Relaxed structures: Fr5CuO2Po

A uniaxial stress strained Fr5CuO2Po along [110]. Positive strain is tensile. Indices refer to the conventional cell of the ordered crystal (P4/mmm). The atoms and the rest of the lattice relaxed, so that the only stress is the imposed one.

Fr5CuO2Po (P4/mmm), relaxed in r2SCAN+rVV10:
{"group": "P4/mmm", "cell": {"a": 6.074, "c": 9.643}, "sites": [["Cu", "1b", 0, 0, 0.5], ["Fr", "1a", 0, 0, 0], ["Fr", "4i", 0, 0.5, 0.2794], ["O", "2g", 0, 0, 0.3148], ["Po", "1c", 0.5, 0.5, 0]]}

Fr5CuO2Po (P4/mmm), +0.5% uniaxial strain along [110], relaxed in r2SCAN:
{"group": "Cmmm", "cell": {"a": 8.681, "b": 8.727, "c": 9.731}, "sites": [["Cu", "2d", 0, 0, 0.5], ["Fr", "2a", 0, 0, 0], ["Fr", "8m", 0.25, 0.25, 0.279], ["O", "4k", 0, 0, 0.316], ["Po", "2b", 0, 0.5, 0]]}

Fr5CuO2Po (P4/mmm), +0.5% uniaxial strain along [110], relaxed in PBEsol:
{"group": "Cmmm", "cell": {"a": 8.534, "b": 8.591, "c": 9.569}, "sites": [["Cu", "2d", 0, 0, 0.5], ["Fr", "2a", 0, 0, 0], ["Fr", "8m", 0.25, 0.25, 0.2775], ["O", "4k", 0, 0, 0.3133], ["Po", "2b", 0, 0.5, 0]]}

Fr5CuO2Po (P4/mmm), +0.5% uniaxial strain along [110], relaxed in r2SCAN+rVV10:
{"group": "Cmmm", "cell": {"a": 8.571, "b": 8.634, "c": 9.631}, "sites": [["Cu", "2d", 0, 0, 0.5], ["Fr", "2a", 0, 0, 0], ["Fr", "8m", 0.25, 0.25, 0.2795], ["O", "4k", 0, 0, 0.3146], ["Po", "2b", 0, 0.5, 0]]}

Fr5CuO2Po (P4/mmm), +1% uniaxial strain along [110], relaxed in r2SCAN:
{"group": "Cmmm", "cell": {"a": 8.663, "b": 8.771, "c": 9.716}, "sites": [["Cu", "2d", 0, 0, 0.5], ["Fr", "2a", 0, 0, 0], ["Fr", "8m", 0.25, 0.25, 0.279], ["O", "4k", 0, 0, 0.3157], ["Po", "2b", 0, 0.5, 0]]}

Fr5CuO2Po (P4/mmm), +1% uniaxial strain along [110], relaxed in PBEsol:
{"group": "Cmmm", "cell": {"a": 8.519, "b": 8.634, "c": 9.56}, "sites": [["Cu", "2d", 0, 0, 0.5], ["Fr", "2a", 0, 0, 0], ["Fr", "8m", 0.25, 0.25, 0.2774], ["O", "4k", 0, 0, 0.3131], ["Po", "2b", 0, 0.5, 0]]}

Fr5CuO2Po (P4/mmm), +1% uniaxial strain along [110], relaxed in r2SCAN+rVV10:
{"group": "Cmmm", "cell": {"a": 8.552, "b": 8.677, "c": 9.62}, "sites": [["Cu", "2d", 0, 0, 0.5], ["Fr", "2a", 0, 0, 0], ["Fr", "8m", 0.25, 0.25, 0.2796], ["O", "4k", 0, 0, 0.3144], ["Po", "2b", 0, 0.5, 0]]}

Fr5CuO2Po (P4/mmm), +1.5% uniaxial strain along [110], relaxed in r2SCAN:
{"group": "Cmmm", "cell": {"a": 8.648, "b": 8.814, "c": 9.704}, "sites": [["Cu", "2d", 0, 0, 0.5], ["Fr", "2a", 0, 0, 0], ["Fr", "8m", 0.25, 0.25, 0.2788], ["O", "4k", 0, 0, 0.3155], ["Po", "2b", 0, 0.5, 0]]}

Fr5CuO2Po (P4/mmm), +1.5% uniaxial strain along [110], relaxed in PBEsol:
{"group": "Cmmm", "cell": {"a": 8.503, "b": 8.677, "c": 9.548}, "sites": [["Cu", "2d", 0, 0, 0.5], ["Fr", "2a", 0, 0, 0], ["Fr", "8m", 0.25, 0.25, 0.2773], ["O", "4k", 0, 0, 0.3128], ["Po", "2b", 0, 0.5, 0]]}

Fr5CuO2Po (P4/mmm), +1.5% uniaxial strain along [110], relaxed in r2SCAN+rVV10:
{"group": "Cmmm", "cell": {"a": 8.537, "b": 8.72, "c": 9.608}, "sites": [["Cu", "2d", 0, 0, 0.5], ["Fr", "2a", 0, 0, 0], ["Fr", "8m", 0.25, 0.25, 0.2794], ["O", "4k", 0, 0, 0.3141], ["Po", "2b", 0, 0.5, 0]]}

Fr5CuO2Po (P4/mmm), +1.5% uniaxial strain along [110], other dimensions held, relaxed in r2SCAN:
{"group": "Cmmm", "cell": {"a": 8.684, "b": 8.814, "c": 9.752}, "sites": [["Cu", "2d", 0, 0, 0.5], ["Fr", "2a", 0, 0, 0], ["Fr", "8m", 0.25, 0.25, 0.2787], ["O", "4k", 0, 0, 0.3163], ["Po", "2b", 0, 0.5, 0]]}

Fr5CuO2Po (P4/mmm), +1.5% uniaxial strain along [110], other dimensions held, relaxed in PBEsol:
{"group": "Cmmm", "cell": {"a": 8.549, "b": 8.677, "c": 9.587}, "sites": [["Cu", "2d", 0, 0, 0.5], ["Fr", "2a", 0, 0, 0], ["Fr", "8m", 0.25, 0.25, 0.2773], ["O", "4k", 0, 0, 0.3135], ["Po", "2b", 0, 0.5, 0]]}

Fr5CuO2Po (P4/mmm), +1.5% uniaxial strain along [110], other dimensions held, relaxed in r2SCAN+rVV10:
{"group": "Cmmm", "cell": {"a": 8.591, "b": 8.72, "c": 9.637}, "sites": [["Cu", "2d", 0, 0, 0.5], ["Fr", "2a", 0, 0, 0], ["Fr", "8m", 0.25, 0.25, 0.2789], ["O", "4k", 0, 0, 0.3146], ["Po", "2b", 0, 0.5, 0]]}
